Relaxed structures from a DFT study of RhI adsorbed on Al/Rh-terminated RhAl(110)

They can include metastable forms and reference structures, such as a clean host or a free molecule. Learned potentials proposed many of the starting structures, and made any amorphous part.

A slab (Al32IRh33), relaxed in rev-vdW-DF2 with the first 32 atoms held:
66
Lattice="10.3569 0 0 -3.4523 9.7646 0 0 0 22.5" pbc="T T F"
Rh 0.863 1.221 6
Al 3.452 1.221 6
Rh 6.042 1.221 6
Al 8.631 1.221 6
Al 0 3.662 6
Rh 2.589 3.662 6
Al 5.178 3.662 6
Rh 7.768 3.662 6
Rh -0.863 6.103 6
Al 1.726 6.103 6
Rh 4.315 6.103 6
Al 6.905 6.103 6
Al -1.726 8.544 6
Rh 0.863 8.544 6
Al 3.452 8.544 6
Rh 6.042 8.544 6
Al 0 0 8.114
Rh 2.589 0 8.114
Al 5.178 0 8.114
Rh 7.768 0 8.114
Rh -0.863 2.441 8.114
Al 1.726 2.441 8.114
Rh 4.315 2.441 8.114
Al 6.905 2.441 8.114
Al -1.726 4.882 8.114
Rh 0.863 4.882 8.114
Al 3.452 4.882 8.114
Rh 6.042 4.882 8.114
Rh -2.589 7.324 8.114
Al 0 7.324 8.114
Rh 2.589 7.324 8.114
Al 5.179 7.324 8.114
Rh 0.868 1.219 10.18
Al 3.454 1.224 10.24
Rh 6.036 1.226 10.182
Al 8.63 1.216 10.23
Rh 2.597 3.659 10.181
Rh 7.754 3.667 10.194
Rh -0.869 6.104 10.196
Rh 4.322 6.094 10.189
Rh 0.852 8.545 10.194
Al 3.444 8.549 10.238
Rh 6.049 8.54 10.193
Al 0.02 3.663 10.253
Al 5.177 3.666 10.264
Al 1.725 6.098 10.254
Al 6.905 6.112 10.265
Al -1.732 8.538 10.274
Rh 7.757 0.017 12.242
Rh 9.498 2.39 12.233
Rh 2.603 7.334 12.244
Rh 2.585 0.044 12.255
Rh 4.318 2.441 12.258
Al 8.643 4.751 12.323
Rh 0.912 4.878 12.275
Rh 6.035 4.927 12.323
Rh 7.71 7.346 12.311
Al 5.191 0.013 12.43
Al 6.891 2.439 12.427
Al 1.726 2.471 12.42
Al 3.452 4.886 12.433
Al 0.043 7.409 12.434
Al 5.124 7.376 12.391
Al 6.897 9.754 12.426
Rh -0.934 6.038 14.076
I 6.845 6.007 14.812

A slab (Al32IRh33), relaxed in rev-vdW-DF2 with the first 32 atoms held:
66
Lattice="10.3569 0 0 -3.4523 9.7646 0 0 0 22.5" pbc="T T F"
Rh 0.863 1.221 6
Al 3.452 1.221 6
Rh 6.042 1.221 6
Al 8.631 1.221 6
Al 0 3.662 6
Rh 2.589 3.662 6
Al 5.178 3.662 6
Rh 7.768 3.662 6
Rh -0.863 6.103 6
Al 1.726 6.103 6
Rh 4.315 6.103 6
Al 6.905 6.103 6
Al -1.726 8.544 6
Rh 0.863 8.544 6
Al 3.452 8.544 6
Rh 6.042 8.544 6
Al 0 0 8.114
Rh 2.589 0 8.114
Al 5.178 0 8.114
Rh 7.768 0 8.114
Rh -0.863 2.441 8.114
Al 1.726 2.441 8.114
Rh 4.315 2.441 8.114
Al 6.905 2.441 8.114
Al -1.726 4.882 8.114
Rh 0.863 4.882 8.114
Al 3.452 4.882 8.114
Rh 6.042 4.882 8.114
Rh -2.589 7.324 8.114
Al 0 7.324 8.114
Rh 2.589 7.324 8.114
Al 5.179 7.324 8.114
Rh 0.862 1.218 10.194
Al 3.453 1.226 10.233
Rh 6.056 1.21 10.198
Al 0.002 3.668 10.244
Rh 2.583 3.667 10.179
Al 5.174 3.66 10.233
Rh 7.769 3.661 10.184
Rh -0.859 6.1 10.18
Al 1.721 6.099 10.243
Rh 4.317 6.105 10.194
Rh 0.864 8.543 10.184
Rh 6.022 8.558 10.202
Al 8.629 1.221 10.264
Al 6.915 6.109 10.257
Al -1.728 8.532 10.257
Al 3.452 8.546 10.264
Rh 2.628 0.012 12.244
Rh 4.313 2.443 12.234
Rh -0.858 2.481 12.247
Rh 6.043 4.842 12.245
Rh 2.553 7.306 12.246
Rh 7.73 0.028 12.327
Rh 0.863 4.882 12.259
Rh -2.569 7.309 12.268
Al 5.162 0.015 12.406
Al 0.087 0.061 12.39
Al 1.746 2.463 12.435
Al 6.884 2.452 12.407
Al -1.722 4.908 12.438
Al 3.438 4.856 12.435
Al 5.149 7.222 12.392
Al -0.024 7.311 12.438
Rh 6.007 8.57 14.089
I 7.453 0.258 15.058
